Relaxed structures from a DFT study of Mn on Al's site at the inversion domain boundary of the type IDB* on (10-10) in AlN (P63mc)

They can include metastable forms and reference structures, such as a clean host or a free molecule. Learned potentials proposed many of the starting structures, and made any amorphous part.

A guest at one site (Al167MnN168, charge -1, net moment 5 μB), relaxed in r2SCAN:
336
Lattice="9.3213 0 0 0 9.9579 0 0 0 37.7299" pbc="T T T"
N -0.001 3.059 0.863
N 3.116 3.058 0.856
N 6.204 3.058 0.856
Al 3.112 4.946 0.866
Al 6.208 4.946 0.866
Al -0.001 4.97 0.865
N -0.001 7.852 0.864
N 3.107 8.022 0.865
N 6.213 8.022 0.865
Mn -0.001 9.918 0.858
Al 3.103 9.93 0.875
Al 6.217 9.93 0.875
N 1.675 0.612 1.842
N 4.66 0.55 1.761
N 7.646 0.612 1.842
Al 4.66 2.444 1.754
Al 1.561 2.461 1.766
Al 7.759 2.461 1.766
N 1.57 5.514 1.777
N 4.66 5.541 1.769
N 7.75 5.514 1.777
Al 1.553 7.418 1.761
Al 4.66 7.442 1.76
Al 7.767 7.418 1.761
N 4.66 3.04 3.56
N 1.553 3.055 3.579
N 7.767 3.055 3.579
Al 1.555 4.944 3.564
Al 4.66 4.943 3.556
Al 7.765 4.944 3.564
N 1.557 8.02 3.566
N 4.66 8.025 3.564
N 7.763 8.02 3.566
Al 1.564 9.93 3.56
Al 4.66 9.931 3.556
Al 7.756 9.93 3.56
Al -0.001 2.448 4.446
Al 3.105 2.442 4.446
Al 6.215 2.442 4.446
Al -0.001 7.435 4.441
Al 3.108 7.432 4.447
Al 6.212 7.432 4.447
N 3.117 0.549 4.49
N 6.203 0.549 4.49
N -0.001 0.551 4.47
N -0.001 5.538 4.464
N 3.111 5.534 4.467
N 6.209 5.534 4.467
N -0.001 3.046 6.259
N 3.108 3.046 6.258
N 6.212 3.046 6.258
Al -0.001 4.936 6.251
Al 3.108 4.935 6.254
Al 6.212 4.935 6.254
N -0.001 8.025 6.256
N 3.108 8.022 6.259
N 6.212 8.022 6.259
Al -0.001 9.916 6.253
Al 3.11 9.913 6.264
Al 6.21 9.913 6.264
N 1.553 0.536 7.135
N 4.66 0.535 7.146
N 7.767 0.536 7.135
Al 1.553 2.457 7.112
Al 4.66 2.455 7.115
Al 7.767 2.457 7.112
N 1.553 5.517 7.129
N 4.66 5.516 7.133
N 7.767 5.517 7.129
Al 1.552 7.437 7.111
Al 4.66 7.435 7.115
Al 7.768 7.437 7.111
Al 1.553 0.637 9.002
Al 4.66 0.638 9.008
Al 7.767 0.637 9.002
N 1.553 2.557 9.006
N 4.66 2.558 9.009
N 7.767 2.557 9.006
Al 1.553 5.615 8.998
Al 4.66 5.615 9.001
Al 7.767 5.615 8.998
N 1.553 7.535 9.004
N 4.66 7.534 9.007
N 7.767 7.535 9.004
N -0.001 0.052 9.88
N 3.105 0.052 9.882
N 6.215 0.052 9.882
Al -0.001 3.141 9.857
Al 3.106 3.142 9.859
Al 6.214 3.142 9.859
N -0.001 5.031 9.877
N 3.106 5.031 9.879
N 6.214 5.031 9.879
Al -0.001 8.12 9.857
Al 3.106 8.12 9.858
Al 6.214 8.12 9.858
Al -0.001 0.653 11.666
Al 3.106 0.653 11.667
Al 6.214 0.653 11.667
N -0.001 2.551 11.668
N 3.106 2.551 11.669
N 6.214 2.551 11.669
Al -0.001 5.632 11.664
Al 3.106 5.632 11.664
Al 6.214 5.632 11.664
N -0.001 7.529 11.668
N 3.106 7.529 11.669
N 6.214 7.529 11.669
N 1.552 0.061 12.565
N 4.66 0.062 12.565
N 7.768 0.061 12.565
Al 1.553 3.14 12.555
Al 4.66 3.14 12.555
Al 7.767 3.14 12.555
N 1.553 5.041 12.563
N 4.66 5.041 12.563
N 7.767 5.041 12.563
Al 1.553 8.118 12.554
Al 4.66 8.118 12.554
Al 7.767 8.118 12.554
Al 1.553 0.653 14.352
Al 4.66 0.653 14.351
Al 7.767 0.653 14.352
N 1.553 2.552 14.356
N 4.66 2.552 14.356
N 7.767 2.552 14.356
Al 1.553 5.632 14.351
Al 4.66 5.632 14.35
Al 7.767 5.632 14.351
N 1.553 7.531 14.356
N 4.66 7.531 14.356
N 7.767 7.531 14.356
Al -0.001 3.142 15.247
Al 3.106 3.142 15.246
Al 6.214 3.142 15.246
Al -0.001 8.121 15.246
Al 3.106 8.121 15.246
Al 6.214 8.121 15.246
N -0.001 0.063 15.252
N 3.106 0.063 15.252
N 6.214 0.063 15.252
N -0.001 5.042 15.251
N 3.106 5.042 15.251
N 6.214 5.042 15.251
Al -0.001 0.653 17.041
Al 3.106 0.653 17.041
Al 6.214 0.653 17.041
N -0.001 2.553 17.044
N 3.106 2.553 17.044
N 6.214 2.553 17.044
Al -0.001 5.632 17.041
Al 3.106 5.632 17.041
Al 6.214 5.632 17.041
N -0.001 7.532 17.044
N 3.106 7.532 17.044
N 6.214 7.532 17.044
N 1.553 0.063 17.939
N 4.66 0.063 17.939
N 7.767 0.063 17.939
Al 1.553 3.143 17.937
Al 4.66 3.143 17.937
Al 7.767 3.143 17.937
N 1.553 5.042 17.939
N 4.66 5.042 17.939
N 7.767 5.042 17.939
Al 1.553 8.121 17.937
Al 4.66 8.121 17.937
Al 7.767 8.121 17.937
Al 1.553 0.652 19.731
Al 4.66 0.652 19.731
Al 7.767 0.652 19.731
N 1.553 2.552 19.731
N 4.66 2.552 19.731
N 7.767 2.552 19.731
Al 1.553 5.631 19.731
Al 4.66 5.631 19.731
Al 7.767 5.631 19.731
N 1.553 7.531 19.731
N 4.66 7.531 19.731
N 7.767 7.531 19.731
N -0.001 0.063 20.626
N 3.106 0.063 20.626
N 6.214 0.063 20.626
Al -0.001 3.142 20.627
Al 3.106 3.142 20.627
Al 6.214 3.142 20.627
N -0.001 5.041 20.626
N 3.106 5.041 20.626
N 6.214 5.041 20.626
Al -0.001 8.121 20.627
Al 3.106 8.121 20.627
Al 6.214 8.121 20.627
Al -0.001 0.65 22.423
Al 3.106 0.65 22.423
Al 6.214 0.65 22.423
N -0.001 2.551 22.419
N 3.106 2.551 22.419
N 6.214 2.551 22.419
Al -0.001 5.628 22.423
Al 3.106 5.628 22.423
Al 6.214 5.628 22.423
N -0.001 7.529 22.418
N 3.106 7.529 22.419
N 6.214 7.529 22.419
N 1.553 0.061 23.314
N 4.66 0.061 23.314
N 7.767 0.061 23.314
Al 1.553 3.142 23.313
Al 4.66 3.142 23.313
Al 7.767 3.142 23.313
N 1.553 5.039 23.314
N 4.66 5.039 23.314
N 7.767 5.039 23.314
Al 1.553 8.121 23.313
Al 4.66 8.121 23.313
Al 7.767 8.121 23.313
Al 1.553 0.651 25.119
Al 4.66 0.651 25.119
Al 7.767 0.651 25.119
N 1.553 2.541 25.103
N 4.66 2.541 25.103
N 7.767 2.541 25.103
Al 1.553 5.63 25.119
Al 4.66 5.63 25.119
Al 7.767 5.63 25.119
N 1.553 7.519 25.103
N 4.66 7.519 25.103
N 7.767 7.519 25.103
N -0.001 0.066 25.976
N 3.106 0.066 25.975
N 6.214 0.066 25.975
Al -0.001 3.126 25.978
Al 3.106 3.126 25.977
Al 6.214 3.126 25.977
N -0.001 5.046 25.977
N 3.106 5.046 25.976
N 6.214 5.046 25.976
Al -0.001 8.104 25.977
Al 3.106 8.104 25.977
Al 6.214 8.104 25.977
N 3.106 3.026 27.85
N 6.214 3.026 27.85
N -0.001 8.005 27.85
N 3.106 8.004 27.849
N 6.214 8.004 27.849
N -0.001 3.026 27.85
Al -0.001 4.946 27.865
Al 3.106 4.946 27.864
Al 6.214 4.946 27.864
Al -0.001 9.925 27.863
Al 3.106 9.925 27.862
Al 6.214 9.925 27.862
N 1.553 0.554 28.721
N 4.66 0.554 28.717
N 7.767 0.554 28.721
Al 1.553 2.444 28.723
Al 4.66 2.444 28.721
Al 7.767 2.444 28.723
N 1.553 5.533 28.723
N 4.66 5.533 28.721
N 7.767 5.533 28.723
Al 1.553 7.423 28.723
Al 4.66 7.422 28.721
Al 7.767 7.423 28.723
N 1.553 3.038 30.513
N 4.66 3.039 30.51
N 7.767 3.038 30.513
Al 1.553 4.935 30.53
Al 4.66 4.935 30.528
Al 7.767 4.935 30.53
N 1.553 8.017 30.512
N 4.66 8.016 30.509
N 7.767 8.017 30.512
Al 1.553 9.915 30.528
Al 4.66 9.913 30.521
Al 7.767 9.915 30.528
N -0.001 0.55 31.404
N 3.11 0.55 31.399
N 6.21 0.55 31.399
Al -0.001 2.45 31.421
Al 3.107 2.451 31.418
Al 6.213 2.451 31.418
N -0.001 5.529 31.41
N 3.107 5.529 31.408
N 6.213 5.529 31.408
Al -0.001 7.431 31.42
Al 3.107 7.429 31.417
Al 6.213 7.429 31.417
N -0.001 3.041 33.205
N 3.108 3.044 33.2
N 6.212 3.044 33.2
Al -0.001 4.941 33.218
Al 3.107 4.942 33.215
Al 6.213 4.942 33.215
N -0.001 8.023 33.201
N 3.11 8.019 33.199
N 6.21 8.019 33.199
Al -0.001 9.925 33.216
Al 3.112 9.919 33.205
Al 6.208 9.919 33.205
N 1.568 0.552 34.073
N 4.66 0.554 34.096
N 7.752 0.552 34.073
Al 1.556 2.449 34.113
Al 7.764 2.449 34.113
Al 4.66 2.454 34.111
N 1.555 5.537 34.095
N 4.66 5.533 34.102
N 7.765 5.537 34.095
Al 1.554 7.436 34.11
Al 4.66 7.434 34.113
Al 7.766 7.436 34.11
N 4.66 3.047 35.894
N 1.567 3.058 35.889
N 7.753 3.058 35.889
Al 1.558 4.946 35.901
Al 4.66 4.947 35.908
Al 7.762 4.946 35.901
N 1.554 8.022 35.891
N 4.66 8.026 35.896
N 7.766 8.022 35.891
Al 1.549 9.93 35.891
Al 4.66 9.927 35.907
Al 7.771 9.93 35.891
N -0.001 0.615 36.637
N 3.108 0.556 36.792
N 6.212 0.556 36.792
Al -0.001 2.463 36.789
Al 3.105 2.456 36.802
Al 6.215 2.456 36.802
N -0.001 5.515 36.775
N 3.108 5.543 36.796
N 6.212 5.543 36.796
Al -0.001 7.42 36.8
Al 3.103 7.443 36.804
Al 6.217 7.443 36.804

A guest at one site (Al167MnN168, charge -1, net moment 5 μB), relaxed in r2SCAN:
336
Lattice="9.3213 0 0 0 9.9579 0 0 0 37.7299" pbc="T T T"
N 0 3.041 0.848
N 3.107 3.041 0.848
N 6.214 3.041 0.837
Al 3.107 4.941 0.865
Al 6.214 4.94 0.862
Al 9.32 4.941 0.865
N 0 8.021 0.854
N 3.107 8.021 0.854
N 6.214 8.02 0.85
Al 0 9.921 0.868
Al 3.106 9.921 0.868
Al 6.214 9.919 0.865
N 4.661 0.551 1.749
N 7.767 0.551 1.749
Al 4.665 2.451 1.749
Al 7.763 2.451 1.749
N 1.553 5.533 1.745
N 4.662 5.533 1.746
N 7.765 5.533 1.746
N 1.553 0.554 1.752
Al 1.553 2.455 1.761
Al 1.553 7.432 1.764
Al 4.662 7.432 1.761
Al 7.766 7.432 1.761
N 1.553 3.045 3.538
N 4.672 3.041 3.517
N 7.756 3.041 3.517
N 1.553 8.03 3.544
N 4.666 8.027 3.542
N 7.762 8.027 3.542
Al 1.553 4.945 3.556
Al 4.66 4.938 3.555
Al 7.768 4.938 3.555
Al 1.553 9.931 3.566
Al 4.66 9.928 3.562
Al 7.768 9.928 3.562
N 6.214 0.558 4.448
Al 3.119 2.457 4.443
Al 6.214 2.46 4.45
Al 9.309 2.457 4.443
N 3.108 5.547 4.424
N 6.214 5.529 4.446
N 9.32 5.547 4.424
Al 3.109 7.434 4.442
Al 6.214 7.429 4.449
Al 9.318 7.434 4.442
N 3.108 0.552 4.45
N 9.32 0.552 4.451
N 6.214 3.043 6.247
N 3.24 3.105 6.156
N 9.188 3.105 6.156
Al 3.119 4.948 6.239
Al 9.309 4.948 6.239
N 3.125 8.015 6.227
N 6.214 8.035 6.237
N 9.303 8.015 6.227
Al 6.214 4.928 6.257
Al 0.005 9.912 6.269
Al 3.101 9.912 6.269
Al 6.214 9.924 6.257
N 4.663 0.537 7.125
N 7.765 0.537 7.125
Mn 1.553 2.521 7.111
Al 4.662 2.465 7.108
Al 7.766 2.465 7.108
N 1.553 5.544 7.098
N 4.67 5.537 7.12
N 7.757 5.537 7.12
Al 4.665 7.444 7.111
Al 7.762 7.444 7.111
Al 1.553 7.487 7.116
N 1.553 0.367 7.176
Al 1.553 0.636 9.011
Al 4.655 0.639 9.001
Al 7.773 0.639 9.001
N 4.662 2.556 9.006
N 7.766 2.556 9.006
Al 1.553 5.603 8.979
Al 4.66 5.616 8.993
Al 7.768 5.616 8.993
N 1.553 7.521 9.009
N 4.662 7.538 9
N 7.766 7.538 9
N 1.553 2.508 9.162
N 3.118 0.04 9.892
N 9.31 0.04 9.892
N 6.214 0.054 9.878
Al 3.109 3.13 9.884
Al 6.214 3.138 9.859
Al 9.319 3.13 9.884
N 3.11 5.028 9.873
N 6.214 5.031 9.875
N 9.318 5.028 9.873
Al 0.001 8.117 9.859
Al 3.106 8.117 9.859
Al 6.214 8.124 9.857
Al 3.11 0.654 11.667
Al 6.214 0.652 11.665
Al 9.318 0.654 11.667
N 3.124 2.549 11.704
N 6.214 2.55 11.676
N 9.304 2.549 11.704
Al 0 5.627 11.659
Al 3.106 5.627 11.659
Al 6.214 5.631 11.661
N 3.108 7.523 11.672
N 6.214 7.528 11.668
N 9.32 7.523 11.672
N 1.553 0.059 12.569
N 4.663 0.057 12.572
N 7.764 0.057 12.572
Al 1.553 3.133 12.556
Al 4.667 3.14 12.568
Al 7.76 3.14 12.568
N 1.553 5.036 12.565
N 4.663 5.041 12.568
N 7.765 5.041 12.568
Al 1.553 8.116 12.551
Al 4.66 8.116 12.553
Al 7.768 8.116 12.553
Al 1.553 5.629 14.347
Al 1.553 0.652 14.351
Al 4.662 0.651 14.353
Al 7.766 0.651 14.353
N 1.553 2.551 14.368
N 4.665 2.551 14.373
N 7.763 2.551 14.373
Al 4.661 5.632 14.35
Al 7.767 5.632 14.35
N 1.553 7.529 14.36
N 4.661 7.53 14.362
N 7.767 7.53 14.362
Al -0.001 3.141 15.248
Al 3.107 3.141 15.248
Al 0 8.12 15.245
Al 3.107 8.12 15.245
Al 6.214 8.12 15.247
N 0 0.062 15.258
N 3.107 0.062 15.258
N 6.214 0.061 15.261
Al 6.214 3.142 15.256
N 0 5.041 15.256
N 3.107 5.041 15.256
N 6.214 5.043 15.259
Al 0 0.653 17.041
Al 3.107 0.653 17.041
Al 6.214 0.653 17.043
Al 0 5.632 17.04
Al 3.107 5.632 17.04
Al 6.214 5.633 17.042
N 0 7.532 17.049
N 3.107 7.532 17.049
N 0 2.553 17.053
N 3.107 2.553 17.053
N 6.214 2.553 17.057
N 6.214 7.532 17.051
N 1.553 0.064 17.946
N 4.66 0.064 17.947
N 7.768 0.064 17.947
Al 1.553 3.143 17.938
Al 4.66 3.143 17.94
Al 7.768 3.143 17.94
N 1.553 5.043 17.945
N 4.66 5.043 17.946
N 7.768 5.043 17.946
Al 1.553 8.122 17.936
Al 4.66 8.122 17.937
Al 7.768 8.122 17.937
Al 1.553 0.654 19.732
Al 4.66 0.654 19.732
Al 7.768 0.654 19.732
N 1.553 2.554 19.739
N 4.66 2.554 19.74
N 7.768 2.554 19.74
Al 1.553 5.633 19.731
Al 4.66 5.633 19.732
Al 7.768 5.633 19.732
N 1.553 7.533 19.738
N 4.66 7.533 19.738
N 7.768 7.533 19.738
N 0 0.064 20.634
N 3.107 0.064 20.634
N 6.214 0.064 20.634
Al 0 3.144 20.628
Al 3.107 3.144 20.628
Al 6.214 3.144 20.628
N 0 5.044 20.634
N 3.107 5.044 20.634
N 6.214 5.044 20.633
Al 0 8.123 20.627
Al 3.107 8.123 20.627
Al 6.214 8.123 20.627
Al 0 0.652 22.424
Al 3.107 0.652 22.424
Al 6.214 0.652 22.424
N 0 2.553 22.426
N 3.107 2.553 22.426
N 6.214 2.553 22.426
Al 0 5.631 22.423
Al 3.107 5.631 22.423
Al 6.214 5.631 22.423
N 0 7.532 22.425
N 3.107 7.532 22.425
N 6.214 7.532 22.425
N 1.553 0.064 23.321
N 4.66 0.064 23.321
N 7.768 0.064 23.321
Al 1.553 3.146 23.313
Al 4.66 3.146 23.313
Al 7.768 3.146 23.313
N 1.553 5.043 23.321
N 4.66 5.043 23.321
N 7.768 5.043 23.321
Al 1.553 8.125 23.313
Al 4.66 8.125 23.313
Al 7.768 8.125 23.313
Al 1.553 0.655 25.12
Al 4.66 0.655 25.119
Al 7.767 0.655 25.119
N 1.553 2.545 25.11
N 4.66 2.545 25.11
N 7.767 2.545 25.11
Al 1.553 5.634 25.119
Al 4.66 5.634 25.119
Al 7.767 5.634 25.119
N 1.553 7.524 25.11
N 4.66 7.524 25.11
N 7.767 7.524 25.11
N 0 0.071 25.983
N 3.107 0.071 25.983
N 6.214 0.071 25.983
Al 0 3.13 25.977
Al 3.107 3.13 25.977
Al 6.214 3.13 25.977
N 0 5.05 25.983
N 3.107 5.05 25.983
N 6.214 5.05 25.983
Al 0 8.109 25.977
Al 3.107 8.109 25.977
Al 6.214 8.109 25.977
N 0 3.029 27.855
N 3.107 3.029 27.855
N 6.214 3.029 27.855
Al 0 4.949 27.863
Al 3.107 4.949 27.863
Al 6.214 4.949 27.863
N 0 8.008 27.856
N 3.107 8.008 27.856
N 6.214 8.008 27.856
Al 0 9.928 27.864
Al 3.107 9.928 27.864
Al 6.214 9.928 27.864
N 1.553 0.556 28.729
N 4.66 0.556 28.729
N 7.767 0.556 28.729
Al 1.553 2.446 28.721
Al 4.66 2.446 28.721
Al 7.767 2.446 28.721
N 1.553 5.535 28.729
N 4.66 5.535 28.729
N 7.768 5.535 28.729
Al 1.553 7.425 28.721
Al 4.66 7.425 28.722
Al 7.767 7.425 28.722
N 1.553 3.037 30.517
N 4.66 3.037 30.517
N 7.768 3.037 30.517
Al 1.553 4.934 30.528
Al 4.66 4.934 30.528
Al 7.768 4.934 30.528
N 1.553 8.016 30.518
N 4.66 8.016 30.518
N 7.768 8.016 30.518
Al 1.553 9.913 30.528
Al 4.66 9.913 30.528
Al 7.768 9.913 30.528
N 0 0.548 31.413
N 3.107 0.548 31.413
N 6.214 0.548 31.413
Al 0 2.449 31.416
Al 3.107 2.449 31.416
Al 6.214 2.449 31.416
N 0 5.527 31.413
N 3.107 5.527 31.413
N 6.214 5.527 31.413
Al 0 7.428 31.417
Al 3.107 7.428 31.417
Al 6.214 7.428 31.417
N 0 3.038 33.204
N 3.106 3.037 33.204
N 6.214 3.037 33.204
Al 0 4.937 33.213
Al 3.107 4.937 33.213
Al 6.214 4.937 33.213
N 0 8.016 33.205
N 3.107 8.016 33.205
N 6.214 8.016 33.206
Al 0 9.916 33.214
Al 3.107 9.916 33.214
Al 6.214 9.916 33.214
N 1.553 0.548 34.101
N 4.66 0.548 34.1
N 7.768 0.548 34.1
Al 1.553 2.448 34.108
Al 4.66 2.448 34.107
Al 7.768 2.448 34.107
N 1.553 5.527 34.101
N 4.66 5.528 34.1
N 7.768 5.528 34.1
Al 1.553 7.427 34.11
Al 4.66 7.427 34.109
Al 7.768 7.427 34.109
N 1.553 3.039 35.891
N 4.659 3.039 35.889
N 7.769 3.039 35.889
Al 1.553 4.939 35.904
Al 4.66 4.939 35.903
Al 7.768 4.939 35.903
N 1.553 8.018 35.894
N 4.66 8.018 35.893
N 7.768 8.018 35.893
Al 1.553 9.917 35.905
Al 4.66 9.917 35.904
Al 7.768 9.917 35.904
N 0 0.55 36.79
N 3.107 0.55 36.79
N 6.214 0.549 36.788
Al 0 2.45 36.798
Al 3.106 2.45 36.798
Al 6.214 2.449 36.792
N -0.001 5.529 36.788
N 3.107 5.529 36.788
N 6.214 5.53 36.786
Al 0 7.429 36.802
Al 3.107 7.429 36.802
Al 6.214 7.429 36.799

A guest at one site (Al167MnN168, charge -1, net moment 5 μB), relaxed in r2SCAN:
336
Lattice="9.3213 0 0 0 9.9579 0 0 0 37.7299" pbc="T T T"
N 3.109 3.036 0.85
N 6.212 3.036 0.85
N 3.11 8.011 0.849
N 6.21 8.011 0.849
N 0 3.033 0.856
Al 0 4.933 0.868
Al 3.107 4.934 0.865
Al 6.213 4.934 0.865
N 0 8.015 0.851
Al 0 9.917 0.865
Al 3.113 9.912 0.853
Al 6.208 9.912 0.853
N 1.569 0.543 1.722
N 4.66 0.545 1.745
N 7.752 0.543 1.722
N 1.555 5.527 1.745
N 7.765 5.527 1.745
Al 1.556 2.439 1.762
Al 4.66 2.445 1.76
Al 7.765 2.439 1.762
N 4.66 5.524 1.753
Al 1.554 7.427 1.758
Al 4.66 7.424 1.761
Al 7.766 7.427 1.758
N 1.567 3.048 3.539
N 4.66 3.036 3.545
N 7.753 3.048 3.539
N 1.555 8.011 3.539
N 4.66 8.015 3.545
N 7.766 8.011 3.539
Al 1.549 9.92 3.54
Al 7.771 9.92 3.54
Al 1.558 4.936 3.553
Al 4.66 4.936 3.561
Al 7.763 4.936 3.553
Al 4.66 9.917 3.555
N 0 0.605 4.282
N 3.108 0.544 4.44
N 6.212 0.544 4.44
Al 0 2.45 4.433
Al 3.105 2.441 4.447
Al 6.215 2.441 4.447
N 0 5.503 4.428
N 3.109 5.53 4.448
N 6.212 5.53 4.448
Al 0 7.406 4.443
Al 3.103 7.427 4.447
Al 6.217 7.427 4.447
N 0 3.049 6.24
N 3.116 3.051 6.234
N 6.204 3.051 6.234
N 0 7.849 6.235
N 3.107 8.014 6.239
N 6.213 8.014 6.239
Mn 0 9.905 6.242
Al 0 4.949 6.254
Al 3.112 4.93 6.255
Al 6.208 4.93 6.255
Al 3.105 9.911 6.257
Al 6.215 9.911 6.257
N 4.66 0.525 7.115
Al 4.66 2.441 7.103
Al 1.561 2.455 7.118
Al 7.76 2.455 7.118
N 1.569 5.488 7.137
N 4.66 5.523 7.125
N 7.752 5.488 7.137
Al 1.553 7.417 7.108
Al 4.66 7.443 7.109
Al 7.768 7.417 7.108
N 1.675 0.584 7.192
N 7.646 0.584 7.192
Al 4.66 0.631 8.991
Al 1.567 0.659 9.014
Al 7.753 0.659 9.014
N 1.549 2.589 9.022
N 4.66 2.556 8.996
N 7.771 2.589 9.022
Al 1.557 5.609 9.004
Al 4.66 5.625 8.999
Al 7.764 5.609 9.004
N 1.557 7.531 9.002
N 4.66 7.545 8.999
N 7.764 7.531 9.002
Al 0 8.131 9.844
N 0 0.064 9.884
N 3.115 0.057 9.901
N 6.205 0.057 9.901
Al 3.111 3.147 9.859
Al 6.21 3.147 9.859
Al 0 3.158 9.87
N 0 5.046 9.888
N 3.115 5.038 9.885
N 6.206 5.038 9.885
Al 3.104 8.129 9.857
Al 6.216 8.129 9.857
Al 0 0.66 11.666
Al 3.111 0.66 11.673
Al 6.209 0.66 11.673
N 0 2.558 11.681
N 3.11 2.559 11.676
N 6.211 2.559 11.676
Al 0 5.646 11.666
Al 3.108 5.64 11.667
Al 6.212 5.64 11.667
N 0 7.542 11.668
N 3.108 7.535 11.672
N 6.213 7.535 11.672
N 1.554 0.07 12.573
N 4.66 0.068 12.581
N 7.767 0.07 12.573
Al 1.554 3.147 12.556
Al 4.66 3.148 12.559
Al 7.766 3.147 12.556
N 1.553 5.049 12.569
N 4.66 5.048 12.573
N 7.767 5.049 12.569
Al 1.553 8.127 12.552
Al 4.66 8.126 12.556
Al 7.768 8.127 12.552
Al 1.553 0.66 14.353
Al 4.66 0.66 14.358
Al 7.767 0.66 14.353
N 1.554 2.56 14.364
N 4.66 2.56 14.366
N 7.767 2.56 14.364
Al 1.553 5.639 14.351
Al 4.66 5.639 14.354
Al 7.767 5.639 14.351
N 1.553 7.539 14.361
N 4.66 7.538 14.363
N 7.767 7.539 14.361
Al 0 3.149 15.247
Al 3.106 3.149 15.249
Al 6.214 3.149 15.249
Al 0 8.128 15.246
Al 3.106 8.128 15.247
Al 6.214 8.128 15.247
N 0 0.07 15.259
N 3.106 0.07 15.261
N 6.215 0.07 15.261
N 0 5.049 15.257
N 3.106 5.049 15.259
N 6.214 5.049 15.259
Al 0 0.66 17.043
Al 3.106 0.66 17.044
Al 6.214 0.66 17.044
Al 0 5.639 17.041
Al 3.106 5.639 17.042
Al 6.214 5.639 17.042
N 0 7.538 17.049
N 0 2.56 17.051
N 3.107 2.559 17.052
N 6.214 2.559 17.052
N 3.106 7.538 17.05
N 6.214 7.538 17.05
N 1.553 0.07 17.947
N 4.66 0.07 17.947
N 7.768 0.07 17.947
Al 1.553 3.149 17.939
Al 4.66 3.149 17.939
Al 7.768 3.149 17.939
N 1.553 5.049 17.946
N 4.66 5.049 17.946
N 7.768 5.049 17.946
Al 1.553 8.128 17.938
Al 4.66 8.128 17.938
Al 7.768 8.128 17.938
Al 1.553 0.658 19.733
Al 4.66 0.658 19.733
Al 7.768 0.658 19.733
N 1.553 2.558 19.738
N 4.66 2.558 19.739
N 7.768 2.558 19.738
Al 1.553 5.637 19.733
Al 4.66 5.637 19.733
Al 7.767 5.637 19.733
N 1.553 7.537 19.738
N 4.66 7.537 19.738
N 7.767 7.537 19.738
N 0 0.068 20.634
N 3.107 0.068 20.633
N 6.214 0.068 20.633
Al 0 3.148 20.628
Al 3.107 3.148 20.628
Al 6.214 3.148 20.628
N 0 5.047 20.633
N 3.107 5.047 20.633
N 6.214 5.047 20.633
Al 0 8.126 20.628
Al 3.107 8.126 20.628
Al 6.214 8.126 20.628
Al 0 0.655 22.425
Al 3.107 0.655 22.424
Al 6.214 0.655 22.424
N 0 2.556 22.425
N 3.107 2.556 22.425
N 6.214 2.556 22.425
Al 0 5.634 22.424
Al 3.107 5.634 22.424
Al 6.214 5.634 22.424
N 0 7.534 22.425
N 3.107 7.534 22.425
N 6.214 7.534 22.425
N 1.553 0.065 23.321
N 4.66 0.065 23.321
N 7.767 0.065 23.321
Al 1.553 3.147 23.313
Al 4.66 3.147 23.313
Al 7.767 3.147 23.313
N 1.553 5.044 23.321
N 4.66 5.044 23.32
N 7.767 5.044 23.321
Al 1.553 8.126 23.313
Al 4.66 8.126 23.313
Al 7.767 8.126 23.313
Al 1.553 0.655 25.12
Al 4.66 0.655 25.12
Al 7.767 0.655 25.12
N 1.553 2.545 25.109
N 4.66 2.545 25.109
N 7.767 2.545 25.109
Al 1.553 5.634 25.12
Al 4.66 5.634 25.12
Al 7.767 5.634 25.12
N 1.553 7.524 25.109
N 4.66 7.524 25.109
N 7.767 7.524 25.109
N 0 0.07 25.982
N 3.107 0.07 25.982
N 6.214 0.07 25.982
Al 0 3.129 25.977
Al 3.107 3.129 25.977
Al 6.214 3.129 25.977
N 0 5.05 25.983
N 3.107 5.05 25.983
N 6.214 5.05 25.983
Al 0 8.108 25.977
Al 3.107 8.108 25.977
Al 6.214 8.108 25.977
N 0 3.027 27.855
N 3.107 3.027 27.855
N 6.214 3.027 27.855
Al 0 4.948 27.864
Al 3.107 4.948 27.864
Al 6.214 4.948 27.864
N 0 8.006 27.854
N 3.107 8.006 27.854
N 6.214 8.006 27.854
Al 0 9.927 27.864
Al 3.107 9.927 27.864
Al 6.214 9.927 27.864
N 1.553 0.554 28.728
N 4.66 0.554 28.728
N 7.768 0.554 28.728
Al 1.553 2.443 28.721
Al 4.66 2.443 28.721
Al 7.767 2.443 28.721
N 1.553 5.533 28.728
N 4.66 5.533 28.728
N 7.767 5.533 28.728
Al 1.553 7.422 28.721
Al 4.66 7.422 28.721
Al 7.767 7.422 28.721
N 1.553 3.034 30.517
N 4.66 3.034 30.517
N 7.768 3.034 30.517
Al 1.553 4.931 30.528
Al 4.66 4.931 30.528
Al 7.768 4.931 30.528
N 1.553 8.013 30.516
N 4.66 8.013 30.516
N 7.768 8.013 30.516
Al 1.553 9.91 30.527
Al 4.66 9.91 30.527
Al 7.768 9.91 30.527
N 0 0.544 31.412
N 3.106 0.545 31.411
N 6.214 0.545 31.411
Al 0 2.445 31.418
Al 3.106 2.445 31.417
Al 6.214 2.445 31.417
N 0 5.523 31.413
N 3.107 5.523 31.412
N 6.214 5.523 31.412
Al 0 7.424 31.417
Al 3.106 7.424 31.417
Al 6.214 7.424 31.417
N 0 3.033 33.205
N 3.106 3.033 33.204
N 6.214 3.033 33.204
Al 0 4.933 33.215
Al 3.106 4.932 33.214
Al 6.214 4.932 33.214
N 0 8.012 33.204
N 3.106 8.012 33.204
N 6.214 8.012 33.204
Al 0 9.912 33.213
Al 3.106 9.911 33.212
Al 6.215 9.911 33.212
N 1.553 0.544 34.098
N 4.66 0.544 34.094
N 7.767 0.544 34.098
Al 1.553 2.443 34.11
Al 4.66 2.443 34.108
Al 7.768 2.443 34.11
N 1.553 5.522 34.101
N 4.66 5.522 34.099
N 7.767 5.522 34.101
Al 1.553 7.422 34.109
Al 4.66 7.422 34.107
Al 7.767 7.422 34.109
N 1.553 3.033 35.893
N 4.66 3.034 35.89
N 7.768 3.033 35.893
Al 1.553 4.933 35.905
Al 4.66 4.932 35.903
Al 7.768 4.933 35.905
N 1.553 8.012 35.892
N 4.66 8.011 35.889
N 7.767 8.012 35.892
Al 1.553 9.912 35.902
Al 4.66 9.911 35.895
Al 7.767 9.912 35.902
N 0 0.544 36.784
N 3.111 0.544 36.779
N 6.21 0.544 36.779
Al 0 2.443 36.803
Al 3.108 2.443 36.799
Al 6.213 2.443 36.799
N 0 5.523 36.79
N 3.108 5.523 36.788
N 6.213 5.523 36.788
Al 0 7.423 36.801
Al 3.108 7.422 36.798
Al 6.213 7.422 36.798
